Relaxed point defects in GaPtNi2 (Cmcm)

Each is one defect in a periodic cell, named by the atoms that it adds and removes. Nearby atoms may have rearranged, and its site needn't be the most stable one. Unless it was free, the lattice is the bulk crystal's, which may come from another functional.

One Ga vacancy (Ga15Ni32Pt16, net moment 1 μB), relaxed in r2SCAN:
63
Lattice="2.608 4.5769 -8.339 -2.608 -4.5769 -8.339 -10.4581 0.0149 0" pbc="T T T"
Ni -9.163 -0.67 -13.559
Ni -6.53 -0.664 -13.554
Ni -3.938 -0.669 -13.565
Ni -1.298 -0.672 -13.556
Ga -7.845 1.482 -13.556
Ga -2.602 1.481 -13.554
Pt -5.222 1.607 -13.546
Pt 0.008 1.604 -13.545
Pt -10.458 -1.562 -11.467
Pt -5.234 -1.579 -11.487
Ga -7.845 -1.439 -11.48
Ga -2.619 -1.441 -11.48
Ni -9.153 0.706 -11.463
Ni -6.506 0.701 -11.455
Ni -3.918 0.692 -11.456
Ni -1.288 0.698 -11.465
Ga -10.453 -3.095 -9.376
Ga -5.21 -3.096 -9.378
Pt -7.83 -2.97 -9.386
Pt -2.6 -2.973 -9.387
Ni -9.174 -0.669 -9.375
Ni -6.512 -0.668 -9.373
Ni -3.923 -0.703 -9.361
Ni -1.333 -0.68 -9.378
Ga -7.831 1.468 -9.381
Pt -0.003 1.591 -9.376
Ni -6.555 3.907 -9.373
Ni -3.922 3.913 -9.377
Ni -1.33 3.908 -9.367
Ni 1.31 3.905 -9.376
Ga -2.635 1.43 -9.321
Pt -5.191 1.586 -9.349
Ni -9.139 -3.857 -7.296
Ni -3.88 -3.852 -7.296
Ni -11.787 -3.847 -7.296
Ni -6.535 -3.849 -7.296
Pt -10.502 -1.546 -7.296
Pt -5.204 -1.526 -7.296
Ga -7.85 -1.427 -7.296
Ni -2.651 -1.427 -7.296
Ni -9.163 0.709 -7.296
Ni -6.508 0.712 -7.296
Ni -1.287 0.695 -7.296
Pt -7.857 3.016 -7.296
Pt -2.643 3.005 -7.296
Ga -5.243 3.145 -7.296
Ga -0.012 3.148 -7.296
Ga -2.635 1.43 -5.272
Ni -9.174 -0.669 -5.218
Ni -6.512 -0.668 -5.22
Ni -3.923 -0.703 -5.232
Ni -1.333 -0.68 -5.215
Ga -7.831 1.468 -5.212
Pt -5.191 1.586 -5.244
Pt -0.003 1.591 -5.217
Pt -10.458 -1.562 -3.126
Pt -5.234 -1.579 -3.106
Ga -7.845 -1.439 -3.113
Ga -2.619 -1.441 -3.113
Ni -9.153 0.706 -3.129
Ni -6.506 0.701 -3.138
Ni -3.918 0.692 -3.137
Ni -1.288 0.698 -3.128
